Relaxed point defects in BiLaPr2O4I4 (P4mm)

Each is one defect in a periodic cell, named by the atoms that it adds and removes. Nearby atoms may have rearranged, and its site needn't be the most stable one. Unless it was free, the lattice is the bulk crystal's, which may come from another functional.

I in place of one Pr atom (Bi4I17La4O16Pr7, charge -1, atomic moments summing to 0.7 μB), relaxed in r2SCAN+rVV10:
48
Lattice="-11.5667 0 0 0 -11.5667 0 -5.7834 -5.7834 9.1881" pbc="T T T"
O -4.36 -10.154 0.119
O -1.419 -10.153 0.121
O -10.139 -10.135 0.124
O -7.21 -10.136 0.123
O -10.122 -7.215 0.105
O -7.23 -7.216 0.106
O -10.121 -4.355 0.104
O -7.229 -4.355 0.101
O -10.139 -1.435 0.12
O -7.207 -1.435 0.118
O -4.36 -1.417 0.115
O -1.418 -1.418 0.119
O -4.458 -7.301 0.204
O -1.326 -7.3 0.206
O -4.456 -4.275 0.199
O -1.327 -4.275 0.198
Bi -11.576 -11.569 1.239
Bi -5.768 -11.569 1.237
Bi -11.679 -5.784 1.207
Bi -5.673 -5.784 1.205
La -2.892 -8.572 1.315
La -2.891 -3 1.309
La -8.676 -8.641 1.363
La -8.675 -2.927 1.358
I -8.665 -11.566 3.105
I -2.877 -11.559 3.21
I -11.551 -8.737 3.237
I -5.811 -8.743 3.227
I -8.659 -5.778 3.189
I -2.872 -5.774 3.244
I -11.566 -2.868 3.228
I -5.807 -2.862 3.223
I -8.673 -14.725 6.158
I -11.534 -11.586 6.177
I -5.83 -11.571 6.175
I -8.677 -8.392 6.156
I -11.632 -5.785 6.233
I -5.722 -5.787 6.236
I -14.473 -14.393 6.261
I -14.466 -8.737 6.26
I -8.68 -11.564 6.876
Pr -11.558 -14.462 8.142
Pr -5.791 -14.46 8.141
Pr -11.557 -8.679 8.138
Pr -5.791 -8.679 8.138
Pr -14.455 -5.785 8.141
Pr -14.459 -11.57 8.171
Pr -8.67 -5.785 8.158

I in place of one Pr atom (Bi4I17La4O16Pr7, charge -3, atomic moments summing to 0.7 μB), relaxed in r2SCAN+rVV10:
48
Lattice="-11.5667 0 0 0 -11.5667 0 -5.7834 -5.7834 9.1881" pbc="T T T"
O -10.13 -10.14 0.106
O -7.18 -10.134 0.092
O -4.359 -10.149 0.108
O -1.385 -10.146 0.135
O -10.126 -7.235 0.112
O -7.238 -7.229 0.097
O -7.208 -4.378 0.062
O -10.118 -4.342 0.093
O -7.152 -1.471 0.064
O -10.127 -1.441 0.094
O -4.337 -1.438 0.089
O -1.382 -1.418 0.119
O -1.326 -4.254 0.243
O -4.509 -7.329 0.349
O -1.33 -7.31 0.252
O -4.506 -4.224 0.42
Bi -11.541 -11.571 1.213
Bi -5.75 -11.589 1.188
Bi -11.667 -5.781 1.198
La -8.666 -8.663 1.325
La -2.887 -8.585 1.329
Bi -5.743 -5.793 1.276
La -8.647 -2.924 1.293
La -2.87 -2.97 1.354
I -8.643 -11.584 3.106
I -2.896 -11.56 3.113
I -8.683 -5.764 3.094
I -11.529 -2.891 3.226
I -5.819 -8.765 3.256
I -11.53 -8.738 3.263
I -2.855 -5.78 3.262
I -5.83 -2.849 3.273
I -11.978 -11.661 6.003
I -8.563 -8.138 6.076
I -8.635 -14.853 6.182
I -5.622 -11.571 6.216
I -11.64 -5.782 6.246
I -14.471 -14.501 6.289
I -14.449 -8.652 6.289
I -5.627 -5.753 6.255
I -9.033 -11.431 7.068
Pr -11.507 -14.41 8.118
Pr -5.819 -14.423 8.108
Pr -14.483 -11.586 8.128
Pr -11.448 -8.776 8.097
Pr -5.819 -8.713 8.094
Pr -14.426 -5.795 8.116
Pr -8.639 -5.775 8.153

I in place of one Bi atom (Bi3I17La4O16Pr8, charge +2), loosely relaxed in r2SCAN+rVV10:
48
Lattice="-11.5667 0 0 0 -11.5667 0 -5.7834 -5.7834 9.1881" pbc="T T T"
O -10.304 -10.289 0.116
O -1.289 -10.291 0.112
O -7.258 -10.132 0.109
O -4.331 -10.133 0.105
O -10.142 -7.247 0.101
O -1.448 -7.249 0.102
O -10.144 -4.321 0.1
O -1.447 -4.321 0.102
O -7.259 -1.435 0.105
O -4.332 -1.437 0.102
O -10.306 -1.274 0.113
O -1.29 -1.276 0.113
O -7.221 -7.21 0.169
O -4.37 -7.209 0.168
O -7.222 -4.356 0.163
O -4.369 -4.357 0.164
I -11.585 -11.562 0.891
Bi -5.799 -11.566 1.244
Bi -11.58 -5.78 1.241
Bi -5.798 -5.78 1.285
La -8.662 -8.642 1.426
La -2.935 -8.644 1.423
La -8.663 -2.918 1.421
La -2.936 -2.92 1.424
I -8.677 -11.558 3.133
I -2.861 -11.556 3.135
I -11.588 -8.711 3.138
I -11.59 -2.906 3.133
I -5.799 -8.714 3.194
I -8.69 -5.773 3.197
I -2.861 -5.771 3.194
I -5.808 -2.893 3.199
I -5.791 -11.556 6.213
I -11.578 -5.781 6.211
I -5.805 -5.772 6.216
I -14.482 -14.457 6.299
I -8.687 -14.464 6.3
I -11.584 -11.56 6.251
I -14.482 -8.659 6.3
I -8.686 -8.663 6.296
Pr -5.794 -14.365 8.017
Pr -5.795 -8.765 8.017
Pr -14.38 -5.782 8.02
Pr -8.781 -5.785 8.017
Pr -11.578 -14.432 8.126
Pr -14.442 -11.569 8.124
Pr -8.714 -11.569 8.123
Pr -11.578 -8.701 8.123

I in place of one Bi atom (Bi3I17La4O16Pr8, charge +4), loosely relaxed in r2SCAN+rVV10:
48
Lattice="-11.5667 0 0 0 -11.5667 0 -5.7834 -5.7834 9.1881" pbc="T T T"
O -10.275 -1.288 0.041
O -10.277 -10.285 0.103
O -1.269 -10.295 0.145
O -7.241 -10.139 0.051
O -4.32 -10.137 0.079
O -10.138 -7.275 0.133
O -7.191 -7.229 0.146
O -4.374 -7.191 0.085
O -1.427 -7.245 0.079
O -4.335 -4.373 0.146
O -10.151 -4.31 0.089
O -1.426 -4.324 0.05
O -7.254 -1.412 0.088
O -4.289 -1.426 0.135
O -1.278 -1.287 0.102
O -7.209 -4.355 0.183
I -11.529 -11.602 0.839
Bi -5.865 -11.553 1.189
Bi -5.769 -5.795 1.25
Bi -11.577 -5.701 1.188
La -2.984 -8.58 1.293
La -8.593 -8.656 1.357
La -2.91 -2.972 1.356
La -8.651 -2.912 1.399
I -8.711 -11.532 3.108
I -11.602 -2.859 3.109
I -5.759 -8.746 3.181
I -8.778 -5.862 3.209
I -2.816 -5.806 3.178
I -5.703 -2.789 3.209
I -2.404 -11.126 3.539
I -12 -9.154 3.54
I -14.453 -14.427 6.25
I -5.736 -11.561 6.171
I -11.57 -5.83 6.17
I -5.797 -5.768 6.184
I -8.656 -14.477 6.26
I -11.538 -11.59 6.309
I -8.698 -8.679 6.25
I -14.481 -8.65 6.355
Pr -5.794 -8.753 7.936
Pr -14.378 -5.769 7.935
Pr -11.56 -14.452 8.044
Pr -5.778 -14.373 7.99
Pr -8.678 -11.571 8.044
Pr -8.757 -5.786 7.99
Pr -14.44 -11.58 8.141
Pr -11.55 -8.69 8.141

I in place of one Bi atom (Bi3I17La4O16Pr8, charge -2), relaxed in r2SCAN+rVV10:
48
Lattice="-11.5667 0 0 0 -11.5667 0 -5.7834 -5.7834 9.1881" pbc="T T T"
O -10.139 -7.184 0.045
O -1.45 -7.185 0.044
O -7.197 -10.151 0.13
O -4.391 -10.152 0.129
O -7.222 -7.214 0.068
O -4.367 -7.214 0.062
O -10.14 -4.383 0.056
O -4.366 -4.352 0.07
O -1.452 -4.382 0.055
O -7.227 -4.349 0.075
O -7.199 -1.414 0.136
O -4.391 -1.414 0.131
Bi -5.795 -11.566 1.179
Bi -11.578 -5.785 1.159
Bi -5.796 -5.784 1.174
La -8.737 -8.656 1.297
La -2.855 -8.657 1.294
La -8.741 -2.907 1.304
La -2.855 -2.907 1.302
I -11.571 -11.59 2.535
I -3.067 -5.776 3.147
I -2.84 -11.558 3.171
I -8.731 -11.547 3.173
I -5.801 -8.755 3.175
I -8.504 -5.778 3.156
I -5.813 -2.842 3.177
I -11.59 -8.169 3.283
I -11.592 -3.421 3.298
I -14.428 -14.423 6.182
I -8.737 -14.427 6.181
I -5.796 -11.557 6.173
I -14.429 -8.697 6.186
I -8.735 -8.689 6.183
I -5.794 -5.782 6.203
I -11.581 -11.562 6.265
I -11.58 -5.78 6.307
Pr -11.578 -14.489 8.1
Pr -5.795 -14.532 8.114
Pr -14.476 -11.564 8.059
Pr -8.679 -11.565 8.057
Pr -11.58 -8.647 8.106
Pr -5.797 -8.603 8.119
Pr -8.613 -5.784 8.146
Pr -14.543 -5.784 8.15
O -15.766 -15.745 9.17
O -7.391 -15.746 9.166
O -15.765 -7.39 9.167
O -7.392 -7.389 9.168

I in place of one Bi atom (Bi3I17La4O16Pr8, charge -4), loosely relaxed in r2SCAN+rVV10:
48
Lattice="-11.5667 0 0 0 -11.5667 0 -5.7834 -5.7834 9.1881" pbc="T T T"
O -7.205 -10.159 0.132
O -4.383 -10.121 0.083
O -10.181 -7.201 0.145
O -7.256 -7.241 0.131
O -4.38 -7.202 0.075
O -1.464 -7.177 0.073
O -4.372 -4.35 0.088
O -1.459 -4.387 0.089
O -7.259 -4.32 0.136
O -4.385 -1.433 0.095
O -10.196 -4.355 0.166
O -7.214 -1.387 0.153
Bi -5.778 -11.561 1.234
Bi -11.604 -5.783 1.236
Bi -5.822 -5.778 1.225
La -8.834 -8.849 1.348
La -2.839 -8.718 1.3
La -2.83 -2.835 1.31
La -8.882 -2.673 1.373
I -11.057 -11.68 2.02
I -5.766 -8.565 3.129
I -8.609 -5.78 3.14
I -3.011 -5.78 3.143
I -5.79 -2.995 3.142
I -3.051 -11.56 3.168
I -11.644 -8.347 3.276
I -11.667 -3.345 3.354
I -7.952 -11.509 3.526
I -14.401 -14.34 6.136
I -14.368 -8.792 6.107
I -8.754 -14.412 6.177
I -11.583 -11.567 6.24
I -8.776 -8.701 6.181
I -5.815 -5.788 6.157
I -5.681 -11.564 6.343
I -11.575 -5.808 6.315
Pr -5.815 -8.67 8.034
Pr -14.471 -5.777 8.007
Pr -11.609 -14.461 8.134
Pr -5.808 -14.468 8.05
Pr -8.702 -11.559 8.093
Pr -8.629 -5.78 8.114
Pr -14.493 -11.553 8.204
Pr -11.618 -8.664 8.158
O -15.644 -7.507 8.802
O -15.672 -15.656 8.87
O -7.408 -7.43 9.042
O -7.391 -15.719 9.069

I in place of one Bi atom (Bi3I17La4O16Pr8, charge +3, atomic moments summing to 0.7 μB), loosely relaxed in r2SCAN+rVV10:
48
Lattice="-11.5667 0 0 0 -11.5667 0 -5.7834 -5.7834 9.1881" pbc="T T T"
O -10.282 -10.286 0.099
O -1.277 -10.287 0.097
O -7.242 -10.14 0.094
O -4.316 -10.138 0.096
O -10.132 -7.25 0.093
O -1.427 -7.248 0.092
O -10.133 -4.32 0.095
O -1.425 -4.323 0.094
O -7.244 -1.431 0.09
O -4.314 -1.432 0.094
O -10.282 -1.281 0.098
O -1.278 -1.283 0.097
O -7.203 -7.211 0.154
O -4.355 -7.208 0.153
O -7.205 -4.359 0.154
O -4.353 -4.361 0.156
I -11.568 -11.563 0.868
Bi -5.787 -11.563 1.189
Bi -11.569 -5.778 1.189
Bi -5.782 -5.782 1.253
La -8.643 -8.642 1.39
La -2.922 -8.639 1.392
La -8.639 -2.921 1.39
La -2.921 -2.921 1.39
I -8.714 -11.558 3.184
I -2.797 -11.553 3.186
I -11.574 -8.767 3.191
I -5.794 -8.748 3.218
I -8.708 -5.776 3.222
I -2.819 -5.769 3.222
I -5.78 -2.863 3.223
I -11.573 -2.848 3.181
I -5.778 -11.566 6.192
I -11.578 -5.792 6.193
I -5.784 -5.786 6.201
I -14.459 -14.45 6.286
I -8.672 -14.45 6.283
I -11.571 -11.575 6.257
I -14.458 -8.661 6.278
I -8.674 -8.668 6.282
Pr -5.778 -14.375 7.985
Pr -5.778 -8.758 7.984
Pr -14.375 -5.785 7.983
Pr -8.757 -5.786 7.984
Pr -11.561 -14.437 8.102
Pr -14.432 -11.568 8.105
Pr -8.696 -11.567 8.1
Pr -11.56 -8.701 8.104

I in place of one Bi atom (Bi3I17La4O16Pr8, charge +1, atomic moments summing to 0.8 μB), loosely relaxed in r2SCAN+rVV10:
48
Lattice="-11.5667 0 0 0 -11.5667 0 -5.7834 -5.7834 9.1881" pbc="T T T"
O -10.174 -10.163 0.108
O -1.418 -10.162 0.107
O -7.234 -10.133 0.116
O -4.358 -10.133 0.116
O -10.144 -7.221 0.114
O -1.447 -7.222 0.113
O -10.144 -4.344 0.117
O -1.447 -4.345 0.116
O -10.177 -1.402 0.108
O -7.235 -1.434 0.116
O -4.359 -1.435 0.115
O -1.415 -1.405 0.106
O -7.222 -7.21 0.16
O -4.37 -7.209 0.159
O -7.223 -4.356 0.162
O -4.369 -4.357 0.162
I -11.582 -11.565 0.682
Bi -5.799 -11.565 1.27
Bi -11.582 -5.781 1.269
Bi -5.797 -5.782 1.281
La -8.673 -8.656 1.419
La -2.922 -8.656 1.417
La -8.672 -2.905 1.418
La -2.922 -2.906 1.418
I -2.888 -11.563 3.143
I -11.586 -8.69 3.145
I -8.663 -11.562 3.153
I -5.808 -8.698 3.207
I -8.669 -5.768 3.207
I -2.878 -5.768 3.212
I -11.586 -2.92 3.157
I -5.808 -2.905 3.205
I -11.581 -11.569 6.229
I -5.796 -11.565 6.195
I -11.585 -5.785 6.194
I -5.8 -5.784 6.214
I -14.464 -14.44 6.282
I -8.698 -14.439 6.284
I -14.469 -8.67 6.283
I -8.696 -8.673 6.28
Pr -5.794 -14.357 8.048
Pr -5.795 -8.778 8.049
Pr -14.369 -5.783 8.049
Pr -8.791 -5.784 8.048
Pr -11.579 -14.437 8.13
Pr -14.447 -11.566 8.131
Pr -8.71 -11.565 8.13
Pr -11.578 -8.699 8.131

I in place of one Bi atom (Bi3I17La4O16Pr8, charge -1, atomic moments summing to 0.7 μB), relaxed in r2SCAN+rVV10:
48
Lattice="-11.5667 0 0 0 -11.5667 0 -5.7834 -5.7834 9.1881" pbc="T T T"
O -9.986 -9.968 0.023
O -1.604 -9.969 0.02
O -4.374 -7.206 0.047
O -9.985 -1.598 0.022
O -1.605 -1.596 0.02
O -7.192 -10.152 0.102
O -4.398 -10.153 0.098
O -10.161 -7.174 0.077
O -7.216 -7.207 0.052
O -1.431 -7.173 0.074
O -10.16 -4.392 0.083
O -7.218 -4.359 0.055
O -4.372 -4.359 0.054
O -1.432 -4.391 0.079
O -7.192 -1.413 0.105
O -4.397 -1.412 0.1
Bi -5.794 -11.566 1.15
Bi -11.58 -5.783 1.158
Bi -5.795 -5.783 1.159
La -8.695 -8.651 1.285
La -2.896 -8.652 1.282
La -8.696 -2.912 1.29
La -2.894 -2.911 1.287
I -11.57 -11.585 2.573
I -2.853 -11.554 3.186
I -8.719 -11.549 3.19
I -5.799 -8.74 3.18
I -8.596 -5.781 3.166
I -2.959 -5.78 3.163
I -5.81 -2.863 3.18
I -11.595 -8.403 3.27
I -11.59 -3.186 3.277
I -14.448 -14.421 6.198
I -8.721 -14.425 6.197
I -5.795 -11.558 6.175
I -14.444 -8.701 6.202
I -8.723 -8.694 6.199
I -11.587 -5.787 6.232
I -5.795 -5.781 6.204
I -11.585 -11.561 6.267
Pr -8.666 -11.565 8.05
Pr -11.579 -14.487 8.062
Pr -5.795 -14.541 8.134
Pr -14.491 -11.566 8.053
Pr -11.579 -8.647 8.067
Pr -5.795 -8.593 8.138
Pr -14.557 -5.782 8.147
Pr -8.599 -5.782 8.142

I in place of one Bi atom (Bi3I17La4O16Pr8, charge -3, atomic moments summing to 0.7 μB), relaxed in r2SCAN+rVV10:
48
Lattice="-11.5667 0 0 0 -11.5667 0 -5.7834 -5.7834 9.1881" pbc="T T T"
O -7.199 -10.144 0.126
O -4.391 -10.143 0.123
O -10.145 -7.188 0.072
O -7.231 -7.217 0.089
O -4.363 -7.216 0.085
O -1.448 -7.189 0.073
O -10.149 -4.376 0.087
O -1.448 -4.377 0.085
O -7.238 -4.342 0.097
O -4.36 -4.347 0.094
O -7.201 -1.418 0.134
O -4.391 -1.421 0.128
Bi -5.794 -11.564 1.217
Bi -11.581 -5.785 1.194
Bi -5.797 -5.783 1.204
La -8.757 -8.707 1.313
La -2.837 -8.708 1.315
La -2.836 -2.854 1.324
La -8.766 -2.847 1.324
I -11.537 -11.608 2.292
I -8.552 -5.774 3.147
I -3.028 -5.78 3.143
I -3.106 -11.551 3.243
I -5.805 -8.656 3.157
I -5.808 -2.936 3.162
I -8.436 -11.543 3.268
I -11.59 -8.204 3.3
I -11.604 -3.414 3.33
I -14.421 -14.41 6.175
I -8.747 -14.419 6.174
I -11.582 -11.559 6.245
I -5.796 -11.558 6.229
I -14.418 -8.711 6.173
I -8.746 -8.699 6.176
I -5.8 -5.78 6.184
I -11.58 -5.784 6.302
Pr -11.58 -14.476 8.121
Pr -5.797 -14.512 8.096
Pr -14.477 -11.561 8.098
Pr -8.681 -11.563 8.095
Pr -11.582 -8.656 8.13
Pr -5.799 -8.624 8.097
Pr -14.516 -5.782 8.116
Pr -8.637 -5.784 8.122
O -15.744 -15.73 9.091
O -7.408 -15.733 9.1
O -15.741 -7.407 9.079
O -7.41 -7.404 9.099

La in place of one O atom (Bi4I16La5O15Pr8, charge +1), loosely relaxed in r2SCAN+rVV10:
48
Lattice="-11.5667 0 0 0 -11.5667 0 -5.7834 -5.7834 9.1881" pbc="T T T"
O -1.413 -1.531 0.024
O -7.235 -10.086 0.117
O -4.412 -10.103 0.061
O -10.169 -7.415 0.095
O -7.176 -7.172 0.069
O -1.41 -7.234 0.059
O -10.159 -4.446 0.122
O -1.396 -4.393 0.11
O -7.214 -4.33 0.068
O -4.331 -4.32 0.069
O -7.182 -1.402 0.134
O -4.319 -1.412 0.137
Bi -5.773 -11.573 1.175
Bi -11.598 -5.743 1.245
Bi -5.763 -5.684 1.186
La -11.57 -9.3 1.329
La -3.156 -8.569 1.263
La -2.854 -2.903 1.345
La -8.408 -8.547 1.4
La -8.66 -2.932 1.355
Bi -11.335 -12.383 1.482
I -2.53 -11.399 3.031
I -8.776 -11.445 3.147
I -3.018 -5.838 3.133
I -8.515 -5.75 3.176
I -5.756 -2.823 3.193
I -5.757 -8.727 3.256
I -11.711 -3.599 3.557
I -11.451 -8.299 4.071
I -8.763 -14.394 6.109
I -5.746 -11.485 6.071
I -14.449 -14.416 6.187
I -11.587 -11.568 6.216
I -14.489 -8.721 6.246
I -5.754 -5.742 6.205
I -8.578 -8.659 6.307
I -11.573 -5.736 6.451
Pr -5.866 -14.288 7.569
Pr -11.602 -14.437 7.976
Pr -8.659 -11.551 8.042
Pr -5.755 -8.745 7.998
Pr -14.478 -11.598 8.089
Pr -11.558 -8.634 8.059
Pr -8.597 -5.765 8.126
Pr -14.48 -5.748 8.097
O -7.319 -15.661 9.039
O -15.724 -7.401 9.053
O -10.196 -12.934 9.181

La in place of one O atom (Bi4I16La5O15Pr8, charge +3), loosely relaxed in r2SCAN+rVV10:
48
Lattice="-11.5667 0 0 0 -11.5667 0 -5.7834 -5.7834 9.1881" pbc="T T T"
O -4.468 -10.141 0.004
O -1.437 -7.199 0
O -7.193 -4.406 0.049
O -7.29 -10.179 0.1
O -10.125 -7.724 0.079
O -4.339 -4.332 0.069
O -1.424 -4.295 0.142
O -9.977 -1.523 0.088
O -7.138 -1.482 0.065
O -4.317 -1.417 0.054
O -1.318 -1.379 0.107
O -7.208 -7.268 0.153
O -10.148 -4.422 0.163
Bi -5.759 -11.645 1.158
La -3.295 -8.628 1.203
Bi -5.772 -5.716 1.174
La -2.9 -2.799 1.324
Bi -11.239 -11.86 1.389
La -11.715 -8.637 1.367
Bi -11.664 -5.409 1.409
La -8.543 -2.967 1.356
La -8.337 -8.713 1.525
I -2.711 -11.37 3.032
I -2.822 -5.915 3.125
I -8.63 -11.623 3.183
I -8.631 -5.811 3.156
I -5.719 -2.905 3.215
I -5.734 -8.715 3.318
I -11.595 -3.113 3.297
I -11.311 -8.731 4.239
I -8.84 -14.44 6.065
I -5.748 -11.491 6.15
I -14.518 -14.52 6.189
I -11.673 -11.701 6.232
I -5.723 -5.791 6.194
I -11.576 -5.74 6.243
I -14.5 -8.745 6.313
I -8.496 -8.645 6.355
Pr -5.991 -14.376 7.418
Pr -11.681 -14.485 7.941
Pr -8.673 -11.54 8.044
Pr -11.526 -8.702 7.962
Pr -14.385 -5.879 8.014
Pr -5.733 -8.658 8.071
Pr -8.576 -5.739 8.108
Pr -14.517 -11.713 8.173
O -7.278 -15.608 9.081
O -10.245 -12.957 9.149

La in place of one O atom (Bi4I16La5O15Pr8, charge +5), loosely relaxed in r2SCAN+rVV10:
48
Lattice="-11.5667 0 0 0 -11.5667 0 -5.7834 -5.7834 9.1881" pbc="T T T"
O -1.439 -4.324 0.034
O -7.199 -10.039 0.143
O -4.331 -10.016 0.126
O -10.12 -1.639 0.099
O -1.43 -1.623 0.1
O -7.17 -1.381 0.056
O -4.335 -1.349 0.066
O -1.336 -9.963 0.259
O -10.235 -8.88 0.492
Bi -11.693 -5.647 1.099
Bi -5.747 -5.625 1.091
Bi -5.721 -11.513 1.19
La -8.499 -3.042 1.207
La -3.057 -8.452 1.294
La -3.086 -2.942 1.3
La -8.194 -8.431 1.537
Bi -11.594 -1.221 1.62
La -11.488 -9.85 2.062
I -8.811 -11.448 3.035
I -3.195 -5.628 3.117
I -5.849 -2.748 3.137
I -2.695 -11.49 3.169
I -8.471 -5.675 3.188
I -5.615 -8.767 3.351
I -11.608 -3.394 3.431
I -11.87 -7.615 3.816
I -11.497 -11.48 5.983
I -5.741 -11.602 6.09
I -8.711 -14.448 6.195
I -14.473 -8.514 6.217
I -8.617 -8.539 6.167
I -14.507 -14.449 6.279
I -5.722 -5.728 6.364
I -11.534 -5.54 6.406
Pr -14.29 -11.441 7.715
Pr -5.769 -8.777 7.841
Pr -5.905 -14.423 7.859
Pr -8.675 -11.499 7.889
Pr -11.509 -8.533 7.881
Pr -11.562 -14.377 7.988
Pr -14.391 -5.747 8.183
Pr -8.563 -5.684 8.22
O -12.928 -10.067 9.036
O -13.036 -12.867 9.138
O -15.887 -10.36 9.091
O -10.152 -10.059 9.106
O -10.158 -12.866 9.159
O -7.153 -12.917 9.169

La in place of one O atom (Bi4I16La5O15Pr8, charge +2, atomic moments summing to 0.6 μB), loosely relaxed in r2SCAN+rVV10:
48
Lattice="-11.5667 0 0 0 -11.5667 0 -5.7834 -5.7834 9.1881" pbc="T T T"
O -4.467 -10.151 0.001
O -1.421 -7.175 0.044
O -7.194 -4.404 0.027
O -7.139 -1.482 0.047
O -7.295 -10.188 0.072
O -10.178 -7.633 0.075
O -7.212 -7.246 0.113
O -10.149 -4.436 0.127
O -4.332 -4.331 0.05
O -1.421 -4.307 0.113
O -9.972 -1.544 0.055
O -4.311 -1.416 0.051
O -1.313 -1.391 0.082
Bi -5.764 -11.626 1.142
Bi -5.775 -5.728 1.149
La -3.248 -8.611 1.217
Bi -11.242 -11.871 1.327
Bi -11.664 -5.499 1.329
La -8.552 -2.978 1.336
La -2.887 -2.809 1.31
La -8.399 -8.7 1.475
La -11.712 -8.739 1.585
I -2.695 -11.37 3.047
I -2.823 -5.88 3.138
I -8.641 -11.611 3.174
I -8.638 -5.816 3.16
I -5.722 -2.908 3.183
I -5.76 -8.712 3.284
I -11.583 -3.133 3.263
I -11.355 -8.686 4.428
I -8.797 -14.433 6.096
I -5.76 -11.507 6.119
I -14.521 -14.522 6.195
I -11.665 -11.734 6.224
I -5.721 -5.768 6.21
I -14.522 -8.744 6.304
I -11.57 -5.698 6.25
I -8.478 -8.643 6.359
Pr -5.949 -14.346 7.594
Pr -11.666 -14.481 7.953
Pr -8.667 -11.553 8.034
Pr -11.518 -8.697 7.957
Pr -5.732 -8.679 8.043
Pr -14.383 -5.881 7.99
Pr -14.525 -11.717 8.14
Pr -8.573 -5.714 8.115
O -7.29 -15.621 9.128
O -10.24 -12.936 9.132

La in place of one O atom (Bi4I16La5O15Pr8, charge +4, atomic moments summing to 0.7 μB), loosely relaxed in r2SCAN+rVV10:
48
Lattice="-11.5667 0 0 0 -11.5667 0 -5.7834 -5.7834 9.1881" pbc="T T T"
O -4.368 -10.045 0.02
O -4.358 -7.089 0.033
O -10.092 -1.321 0.048
O -7.2 -10.042 0.133
O -7.363 -7.098 0.064
O -10.17 -4.339 0.075
O -7.215 -4.207 0.073
O -4.363 -4.218 0.08
O -1.433 -4.234 0.102
O -7.215 -1.257 0.122
O -4.341 -1.267 0.062
La -11.638 -11.298 0.854
Bi -5.715 -11.44 1.173
La -2.901 -8.57 1.195
Bi -11.769 -5.626 1.227
Bi -5.79 -5.62 1.202
La -8.647 -2.792 1.281
La -2.938 -2.74 1.283
La -8.529 -8.634 1.423
I -11.503 -8.698 3.108
I -5.689 -8.592 3.143
I -2.805 -5.754 3.073
I -8.657 -5.741 3.072
I -2.72 -11.472 3.169
I -5.766 -2.876 3.156
I -8.313 -11.45 3.322
I -11.628 -3.256 3.255
Bi -11.085 -12.084 3.912
I -8.831 -14.267 6.103
I -5.76 -5.716 6.113
I -14.411 -14.235 6.191
I -5.701 -11.452 6.214
I -8.695 -8.618 6.186
I -14.449 -8.541 6.216
I -11.631 -5.69 6.179
I -11.63 -11.245 6.609
Pr -5.899 -14.411 7.672
Pr -8.748 -5.699 7.878
Pr -14.443 -11.326 8.014
Pr -5.775 -8.564 8.018
Pr -14.429 -5.628 8.022
Pr -11.61 -14.349 8.089
Pr -8.659 -11.428 8.061
Pr -11.574 -8.444 8.093
O -7.322 -15.721 8.948
O -15.885 -15.498 9.091
O -7.065 -12.907 9.126
O -7.275 -7.123 9.137

La in place of one I atom (Bi4I15La5O16Pr8, charge +2), loosely relaxed in r2SCAN+rVV10:
48
Lattice="-11.5667 0 0 0 -11.5667 0 -5.7834 -5.7834 9.1881" pbc="T T T"
O -1.565 -9.972 0.003
O -10.161 -7.179 0.034
O -7.176 -7.179 0.007
O -10.157 -4.391 0.037
O -7.179 -4.39 0.007
O -1.562 -1.591 0.011
O -4.363 -10.124 0.102
O -4.361 -1.442 0.098
O -4.392 -7.249 0.213
O -1.38 -7.213 0.243
O -1.379 -4.353 0.242
O -4.393 -4.318 0.213
Bi -5.768 -11.567 1.089
La -8.667 -8.634 1.157
Bi -11.505 -5.782 1.241
Bi -5.824 -5.782 1.201
La -8.664 -2.93 1.156
La -2.842 -8.758 1.401
La -2.843 -2.806 1.404
Bi -10.93 -11.567 1.469
I -8.607 -5.776 3.121
I -2.972 -11.557 3.205
I -2.907 -5.768 3.237
I -11.273 -8.918 3.292
I -11.283 -2.689 3.281
I -6.378 -9.237 3.364
I -6.358 -2.372 3.368
La -8.75 -11.562 4.34
I -5.867 -5.788 6.147
I -14.46 -14.39 6.172
I -11.471 -11.557 6.21
I -14.45 -8.733 6.175
I -11.458 -5.784 6.155
I -8.715 -14.29 6.28
I -5.923 -11.564 6.305
I -8.715 -8.819 6.274
Pr -14.42 -5.783 7.906
Pr -14.481 -11.568 8.003
Pr -11.533 -14.48 8.051
Pr -5.834 -14.492 8.081
Pr -11.533 -8.656 8.051
Pr -5.832 -8.642 8.088
Pr -8.587 -5.786 8.148
Pr -8.661 -11.565 8.358
O -15.854 -15.895 9.159
O -12.997 -15.923 9.161
O -15.85 -7.237 9.154
O -12.993 -7.212 9.159

La in place of one I atom (Bi4I15La5O16Pr8, charge +4), relaxed in r2SCAN+rVV10:
48
Lattice="-11.5667 0 0 0 -11.5667 0 -5.7834 -5.7834 9.1881" pbc="T T T"
O -10.17 -7.173 0
O -7.177 -7.168 0.006
O -10.166 -4.395 0.007
O -7.182 -4.397 0.01
O -4.313 -10.113 0.06
O -1.462 -10.117 0.061
O -4.312 -1.45 0.058
O -1.462 -1.448 0.059
O -4.405 -7.268 0.273
O -1.377 -7.27 0.267
O -4.405 -4.296 0.276
O -1.377 -4.295 0.269
Bi -11.597 -11.567 1.053
Bi -5.744 -11.566 1.058
La -8.677 -8.614 1.115
La -8.675 -2.946 1.12
Bi -11.488 -5.782 1.229
Bi -5.862 -5.78 1.233
La -2.883 -8.736 1.412
La -2.881 -2.826 1.419
I -8.657 -5.779 3.108
I -2.878 -11.551 3.201
I -2.858 -5.775 3.222
I -11.024 -2.355 3.339
I -10.985 -9.27 3.36
I -6.425 -9.328 3.376
I -6.393 -2.292 3.369
La -8.691 -11.558 4.438
I -11.481 -5.789 6.132
I -5.87 -5.786 6.127
I -14.465 -14.391 6.165
I -14.461 -8.736 6.167
I -8.669 -14.312 6.34
I -11.396 -11.56 6.307
I -5.957 -11.561 6.325
I -8.678 -8.797 6.345
Pr -14.452 -5.781 7.91
Pr -11.545 -14.473 8.048
Pr -5.801 -14.475 8.042
Pr -14.459 -11.566 7.967
Pr -5.798 -8.661 8.047
Pr -8.674 -5.785 8.033
Pr -11.547 -8.66 8.052
Pr -8.676 -11.564 8.455
O -15.907 -15.932 9.175
O -13.002 -15.93 9.18
O -15.908 -7.197 9.175
O -13 -7.198 9.182
